Relaxed structures: In0.3125Ga0.6875Sb/In0.125Al0.875As0.0625Sb0.9375 on In0.25Ga0.75Sb(001)

Each layer is strained to the substrate's lattice, and an alloy is one quasirandom cell.

Bulk In0.3125Ga0.6875Sb, strained in its (001) plane (11 Ga, 5 In and 16 Sb atoms), relaxed in r2SCAN+rVV10:
32
Lattice="8.7879 0 0 0 8.7879 0 0 0 12.5376" pbc="T T T"
In 0.009 4.431 0.783
Ga 4.39 4.439 0.783
In 0.011 8.747 0.783
In 4.386 8.758 0.783
Sb 2.284 4.396 2.433
Sb 6.504 4.5 2.368
Sb 2.199 0.005 2.523
Sb 6.593 8.684 2.458
Ga 2.217 2.219 4.002
In 6.58 2.22 3.987
Ga 2.214 6.574 3.993
Ga 6.575 6.568 3.994
Sb 4.407 6.588 5.512
Sb 8.775 6.572 5.488
Sb 0.086 2.207 5.588
Sb 4.314 2.198 5.612
Ga 8.785 4.422 7.05
Ga 4.396 4.425 7.052
Ga 4.395 8.755 7.054
Ga 8.785 8.752 7.052
Sb 2.197 4.487 8.517
Sb 2.209 8.689 8.541
Sb 6.573 0 8.593
Sb 6.588 4.393 8.569
In 2.216 2.209 10.122
Ga 6.565 2.214 10.114
Ga 2.217 6.572 10.104
Ga 6.57 6.575 10.105
Sb 4.379 6.511 11.648
Sb 0.013 6.588 11.558
Sb 8.692 2.195 11.671
Sb 4.482 2.291 11.761

Bulk In0.125Al0.875As0.0625Sb0.9375, strained in its (001) plane (14 Al, 1 As, 2 In and 15 Sb atoms), relaxed in r2SCAN+rVV10:
32
Lattice="8.7879 0 0 0 8.7879 0 0 0 12.2769" pbc="T T T"
Al 0.021 4.409 0.788
Al 4.375 4.408 0.791
Al 0.12 8.773 0.875
Al 4.276 8.771 0.879
Sb 6.592 0 2.292
Sb 2.207 4.405 2.316
Sb 6.582 4.393 2.282
As 2.198 8.778 2.319
Al 2.211 2.1 3.732
Al 2.21 6.691 3.728
Al 6.576 2.2 3.814
Al 6.574 6.586 3.812
Sb 0.029 6.528 5.246
Sb 4.372 2.179 5.339
Sb 0.021 2.26 5.266
Sb 4.361 6.609 5.319
Al 0.033 4.407 6.855
Al 4.364 4.406 6.855
In 0.016 8.777 6.886
Al 4.375 8.776 6.879
Sb 2.198 4.395 8.437
Sb 6.593 4.476 8.364
Sb 6.505 8.703 8.444
Sb 2.281 0.001 8.516
Al 2.209 2.214 9.997
In 6.58 2.201 10.025
Al 2.209 6.575 9.999
Al 6.579 6.587 10.025
Sb 0.018 6.611 11.541
Sb 0.101 2.178 11.614
Sb 4.293 2.185 11.634
Sb 4.376 6.6 11.561

A superlattice of the two layers (22 Al, 2 As, 15 Ga, 11 In and 46 Sb atoms), relaxed in r2SCAN:
96
Lattice="8.7879 0 0 0 8.7879 0 0 0 37.2234" pbc="T T T"
In 0.057 4.405 0.762
Ga 4.331 4.41 0.767
In 0.032 8.775 0.82
In 4.366 8.781 0.817
Sb 6.502 4.473 2.304
Sb 2.28 4.391 2.473
Sb 6.593 8.706 2.461
Sb 2.2 0.005 2.572
Ga 2.217 2.218 4.039
In 6.58 2.238 3.991
Ga 2.212 6.571 4.024
Ga 6.574 6.55 3.953
Sb 4.422 6.581 5.514
Sb 8.759 6.566 5.492
Sb 0.078 2.211 5.607
Sb 4.323 2.2 5.629
Ga 4.401 4.425 7.067
Ga 8.781 4.424 7.066
Ga 4.402 8.75 7.063
Ga 8.779 8.749 7.061
Sb 2.199 4.485 8.529
Sb 6.588 4.394 8.587
Sb 2.21 8.688 8.552
Sb 6.575 8.787 8.61
In 2.216 2.211 10.147
Ga 6.567 2.215 10.128
Ga 2.218 6.568 10.118
Ga 6.572 6.574 10.118
Sb 0.01 6.58 11.572
Sb 8.685 2.202 11.694
Sb 4.386 6.506 11.662
Sb 4.492 2.296 11.782
In 0.008 8.742 13.326
In 4.394 8.755 13.329
Ga 4.41 4.444 13.35
In 8.776 4.436 13.355
Sb 2.199 0.003 15.048
Sb 2.287 4.399 14.969
Sb 6.502 4.512 14.985
Sb 6.597 8.668 15.01
Ga 2.218 2.218 16.519
Ga 2.215 6.577 16.519
In 6.582 2.187 16.556
Ga 6.576 6.602 16.614
Sb 0.115 2.192 18.129
Sb 0.037 6.592 18.073
Sb 4.359 6.62 18.099
Sb 4.288 2.164 18.153
Al 0.031 4.403 19.601
Al 4.368 4.403 19.571
Al 0.134 8.775 19.658
Al 4.264 8.775 19.697
Sb 6.6 0.002 21.078
Sb 2.217 4.403 21.12
Sb 6.576 4.392 21.069
As 2.191 8.781 21.13
Al 2.211 2.101 22.537
Al 2.211 6.69 22.529
Al 6.576 2.201 22.604
Al 6.575 6.587 22.598
Sb 0.026 6.527 24.038
Sb 4.377 2.18 24.135
Sb 0.017 2.263 24.062
Sb 4.366 6.61 24.113
Al 0.031 4.408 25.648
Al 4.365 4.408 25.65
In 0.015 8.777 25.681
Al 4.377 8.776 25.673
Sb 2.196 4.397 27.229
Sb 6.594 4.477 27.157
Sb 6.503 8.703 27.239
Sb 2.283 0.001 27.309
Al 2.208 2.215 28.791
In 6.579 2.203 28.817
Al 2.208 6.576 28.793
Al 6.578 6.586 28.816
Sb 0.015 6.618 30.333
Sb 0.099 2.172 30.406
Sb 4.293 2.196 30.425
Sb 4.376 6.592 30.351
Al 0.018 4.41 31.843
Al 4.376 4.41 31.876
Al 4.277 8.773 31.925
Al 0.113 8.773 31.957
Sb 6.566 0 33.366
Sb 2.19 4.406 33.381
Sb 6.597 4.394 33.355
As 2.217 8.779 33.373
Al 2.215 2.097 34.788
Al 2.214 6.696 34.784
Al 6.571 2.203 34.889
Al 6.569 6.585 34.888
Sb 0.029 2.169 36.311
Sb 0.037 6.618 36.292
Sb 4.361 2.264 36.4
Sb 4.349 6.531 36.382
